Relaxed structures: TiN(001) on ZrO2(−111) (baddeleyite structure)

The metal film is strained to fit the substrate, and the learned potential PET-MAD placed it. DFT then relaxed the substrate's upper half and the film's two nearest planes, with the rest of the film rigid.

The substrate's slab alone (48 O and 24 Zr atoms), relaxed in r2SCAN+rVV10:
72
Lattice="6.7546 0 0 -0.2452 13.1314 0 0 0 27.8567" pbc="T T F"
O 1.728 1.572 5.5
O 4.982 8.137 5.5
O 4.702 2.448 5.937
O 1.203 9.013 5.937
O 3.224 5.801 6.017
O 6.479 12.367 6.017
Zr 6.711 1.498 6.373
O 0.113 3.634 6.358
Zr 3.211 8.064 6.373
O 3.368 10.199 6.358
Zr 4.855 4.407 6.643
Zr 1.355 10.973 6.643
O 6.225 6 6.698
O 2.725 12.566 6.698
Zr 3.099 1.501 6.938
Zr 1.436 5.115 6.913
Zr 6.354 8.067 6.938
Zr 4.691 11.681 6.913
O 2.896 3.671 7.44
O 6.15 10.236 7.44
O 5.1 0.525 7.634
O 1.6 7.091 7.634
O 1.13 1.45 7.989
O 4.385 8.015 7.989
O 5.102 4.09 8.623
O 1.602 10.656 8.623
O 1.15 4.805 9.001
O 4.405 11.371 9.001
O 3.37 1.708 9.226
O -0.13 8.273 9.226
Zr 3.125 3.917 9.546
Zr 6.38 10.483 9.546
O 3.343 5.962 9.634
O -0.157 12.527 9.634
Zr 4.875 0.289 9.808
Zr 1.375 6.855 9.808
Zr 1.389 0.954 9.969
Zr 4.644 7.52 9.969
O 6.174 1.872 10.137
O 2.674 8.438 10.137
Zr 6.377 3.922 10.245
Zr 2.877 10.488 10.245
O 6.173 6.104 10.552
O 2.673 12.67 10.552
O 1.613 3.013 10.78
O 4.868 9.578 10.78
O 4.412 3.739 11.163
O 0.913 10.305 11.163
O 1.641 6.373 11.793
O 4.896 12.939 11.793
O 1.174 0.722 12.139
O 4.429 7.287 12.139
O 6.623 4.152 12.352
O 3.123 10.717 12.352
Zr 1.335 2.703 12.861
Zr 6.431 6.318 12.851
Zr 4.589 9.269 12.861
Zr 2.931 12.883 12.851
O 3.299 1.82 13.087
Zr 4.667 3.414 13.143
O 6.553 8.385 13.087
Zr 1.167 9.98 13.143
O 2.654 4.186 13.422
Zr 2.817 6.323 13.407
O 5.909 10.751 13.422
Zr 6.072 12.889 13.407
O 6.303 2.013 13.759
O 2.803 8.579 13.759
O 4.82 5.375 13.851
O 1.32 11.94 13.851
O 1.045 6.25 14.286
O 4.3 12.816 14.286

The strained film alone (40 N and 40 Ti atoms), relaxed in r2SCAN+rVV10:
80
Lattice="6.7546 0 0 -0.2452 13.1314 0 0 0 27.8567" pbc="T T F"
N 4.239 0.319 16.404
N 0.162 1.632 16.404
N 2.839 2.945 16.404
N 5.516 4.258 16.404
N 1.439 5.572 16.404
N 4.116 6.885 16.404
N 0.039 8.198 16.404
N 2.716 9.511 16.404
N 5.394 10.824 16.404
N 1.316 12.137 16.404
Ti 2.201 0.976 16.563
Ti 4.878 2.289 16.563
Ti 0.801 3.602 16.563
Ti 3.478 4.915 16.563
Ti 6.155 6.228 16.563
Ti 2.078 7.541 16.563
Ti 4.755 8.854 16.563
Ti 0.678 10.168 16.563
Ti 3.355 11.481 16.563
Ti 6.033 12.794 16.563
Ti 4.239 0.319 18.572
N 2.201 0.976 18.558
Ti 0.162 1.632 18.572
N 4.878 2.289 18.558
Ti 2.839 2.945 18.572
N 0.801 3.602 18.558
Ti 5.517 4.259 18.572
N 3.478 4.915 18.558
Ti 1.439 5.572 18.572
N 6.155 6.228 18.558
Ti 4.117 6.885 18.572
N 2.078 7.541 18.558
Ti 0.039 8.198 18.572
N 4.755 8.854 18.558
Ti 2.717 9.511 18.572
N 0.678 10.168 18.558
Ti 5.394 10.824 18.572
N 3.355 11.481 18.558
Ti 1.317 12.137 18.572
N 6.033 12.794 18.558
N 4.238 0.319 20.688
Ti 2.2 0.975 20.688
N 0.161 1.632 20.688
Ti 4.877 2.289 20.688
N 2.838 2.945 20.688
Ti 0.799 3.602 20.688
N 5.516 4.258 20.688
Ti 3.477 4.915 20.688
N 1.438 5.571 20.688
Ti 6.154 6.228 20.688
N 4.115 6.885 20.688
Ti 2.077 7.541 20.688
N 0.038 8.198 20.688
Ti 4.754 8.854 20.688
N 2.716 9.511 20.688
Ti 0.677 10.167 20.688
N 5.393 10.824 20.688
Ti 3.354 11.48 20.688
N 1.316 12.137 20.688
Ti 6.032 12.794 20.688
Ti 4.238 0.319 22.8
N 2.2 0.975 22.8
Ti 0.161 1.632 22.8
N 4.877 2.289 22.8
Ti 2.838 2.945 22.8
N 0.799 3.602 22.8
Ti 5.515 4.258 22.8
N 3.477 4.915 22.8
Ti 1.438 5.571 22.8
N 6.154 6.228 22.8
Ti 4.115 6.885 22.8
N 2.077 7.541 22.8
Ti 0.038 8.198 22.8
N 4.754 8.854 22.8
Ti 2.716 9.511 22.8
N 0.677 10.167 22.8
Ti 5.393 10.824 22.8
N 3.354 11.48 22.8
Ti 1.316 12.137 22.8
N 6.032 12.794 22.8
